Relaxed surfaces of CoPd2Mn3 (P-3m1)

Miller indices refer to the conventional cell with roughly a = 4.3 Å, c = 5.3 Å. A slab's termination, or an adsorbate's site, needn't be the most stable one. Unless it was free, the lattice is the bulk crystal's, which may come from another functional.

A (10-12) slab (5 Co, 15 Mn and 10 Pd atoms, net moment 74.2 μB), relaxed in r2SCAN:
30
Lattice="4.2935 0 0 0 9.1187 0 0 0 22.9838" pbc="T T F"
Mn 0 7.586 7.142
Mn 0 1.56 7.164
Pd 2.147 3.07 7.232
Mn 0 4.558 7.237
Pd 2.147 9.102 7.23
Co 2.147 6.079 7.265
Pd 0 0.019 9.32
Co 0 3.047 9.339
Mn 2.147 4.54 9.313
Pd 0 6.099 9.341
Mn 2.147 7.617 9.342
Mn 2.147 1.568 9.362
Mn 0 1.505 11.447
Co 2.147 0.022 11.492
Pd 2.147 3.056 11.494
Mn 0 4.581 11.492
Pd 2.147 6.107 11.49
Mn 0 7.657 11.537
Mn 2.147 1.545 13.642
Pd 0 3.063 13.642
Co 0 6.115 13.645
Mn 2.147 7.595 13.622
Pd 0 0.025 13.663
Mn 2.147 4.622 13.671
Co 2.147 3.084 15.719
Mn 0 4.605 15.747
Pd 2.147 0.061 15.754
Mn 0 1.576 15.842
Pd 2.147 6.093 15.752
Mn 0 7.602 15.82

A (11-20) slab (5 Co, 15 Mn and 10 Pd atoms, net moment 73.7 μB), relaxed in r2SCAN:
30
Lattice="5.2773 0 0 0 7.4365 0 0 0 22.8669" pbc="T T F"
Mn 2.639 0 7.105
Mn 0.844 2.495 7.146
Mn 4.434 4.942 7.146
Co 0 0 7.249
Pd 3.522 2.458 7.186
Pd 1.756 4.979 7.186
Pd 1.751 1.227 9.281
Mn 4.44 1.255 9.294
Co 0 3.718 9.276
Mn 2.639 3.718 9.27
Mn 0.837 6.181 9.294
Pd 3.527 6.21 9.281
Co 0 0 11.433
Mn 2.639 0 11.433
Mn 0.819 2.484 11.433
Pd 3.5 2.486 11.433
Pd 1.777 4.951 11.433
Mn 4.459 4.953 11.433
Pd 1.751 1.227 13.586
Mn 4.44 1.255 13.573
Co 0 3.718 13.591
Mn 2.639 3.718 13.596
Mn 0.837 6.181 13.573
Pd 3.527 6.21 13.586
Co 0 0 15.618
Mn 0.844 2.495 15.72
Pd 3.522 2.458 15.68
Mn 4.434 4.942 15.72
Pd 1.756 4.979 15.68
Mn 2.639 0 15.762

A (0001) slab (2 Co, 6 Mn and 4 Pd atoms, net moment 29.4 μB), relaxed in r2SCAN with the first 4 atoms held:
12
Lattice="4.2935 0 0 -2.1467 3.7182 0 0 0 23.9641" pbc="T T F"
Mn 2.147 1.239 10.599
Pd 0 2.479 11.547
Mn 0 0 12.417
Pd 2.147 1.239 13.288
Mn 0 0 7.223
Pd 2.147 1.239 8.059
Mn 0 2.479 8.908
Co 0 0 9.772
Mn 0 2.479 14.21
Co 0 0 15.066
Mn 2.147 1.239 15.897
Pd 0 2.479 16.714

A (10-13) slab (14 Co, 42 Mn and 28 Pd atoms, net moment 206.1 μB), relaxed in r2SCAN:
84
Lattice="4.2935 0 0 0 24.6802 0 0 0 25.4109" pbc="T T F"
Mn 0 1.098 7.251
Pd 2.147 2.646 7.462
Pd 0 15.017 7.523
Mn 0 4.103 7.714
Mn 2.147 16.451 7.772
Co 2.147 5.62 8.004
Co 0 17.928 8.048
Mn 2.147 19.422 8.148
Mn 0 7.116 8.155
Pd 2.147 8.591 8.504
Pd 0 20.923 8.493
Mn 0 10.167 8.72
Mn 2.147 22.501 8.655
Pd 2.147 11.642 9.037
Pd 0 23.911 9.003
Mn 2.147 0.734 9.254
Mn 0 13.127 9.312
Co 0 2.237 9.52
Co 2.147 14.583 9.545
Mn 2.147 3.728 9.752
Mn 0 16.065 9.802
Pd 0 5.26 10.049
Pd 2.147 17.597 10.085
Mn 2.147 6.76 10.323
Mn 0 19.092 10.321
Pd 0 8.261 10.569
Pd 2.147 20.592 10.555
Mn 2.147 9.786 10.878
Mn 0 22.096 10.87
Co 0 11.244 11.124
Co 2.147 23.553 11.086
Mn 0 0.346 11.309
Mn 2.147 12.72 11.355
Pd 2.147 1.875 11.615
Pd 0 14.229 11.682
Mn 0 3.384 11.895
Mn 2.147 15.728 11.932
Pd 2.147 4.885 12.168
Pd 0 17.234 12.19
Mn 0 6.405 12.487
Mn 2.147 18.751 12.501
Co 2.147 7.875 12.705
Co 0 20.215 12.705
Mn 0 9.345 12.923
Mn 2.147 21.678 12.909
Pd 2.147 10.865 13.243
Pd 0 23.196 13.221
Mn 2.147 0.022 13.479
Mn 0 12.366 13.516
Pd 0 1.52 13.729
Pd 2.147 13.875 13.796
Mn 2.147 3.03 14.056
Mn 0 15.403 14.101
Co 0 4.506 14.287
Co 2.147 16.877 14.324
Mn 2.147 5.963 14.533
Mn 0 18.334 14.54
Pd 0 7.489 14.842
Pd 2.147 19.838 14.856
Mn 2.147 8.99 15.088
Mn 0 21.337 15.09
Pd 2.147 22.833 15.326
Pd 0 10.489 15.362
Mn 0 24.364 15.609
Mn 2.147 12.022 15.659
Co 2.147 1.167 15.866
Co 0 13.513 15.891
Mn 0 2.623 16.099
Mn 2.147 15.016 16.157
Pd 2.147 4.108 16.374
Pd 0 16.519 16.408
Mn 0 5.583 16.691
Mn 2.147 17.929 16.756
Pd 2.147 7.159 16.906
Pd 0 19.507 16.918
Mn 0 8.634 17.256
Mn 2.147 21.008 17.263
Co 2.147 10.129 17.407
Co 0 22.502 17.363
Mn 2.147 23.979 17.639
Mn 0 11.647 17.697
Pd 0 0.733 17.888
Pd 2.147 13.104 17.949
Mn 0 14.652 18.16
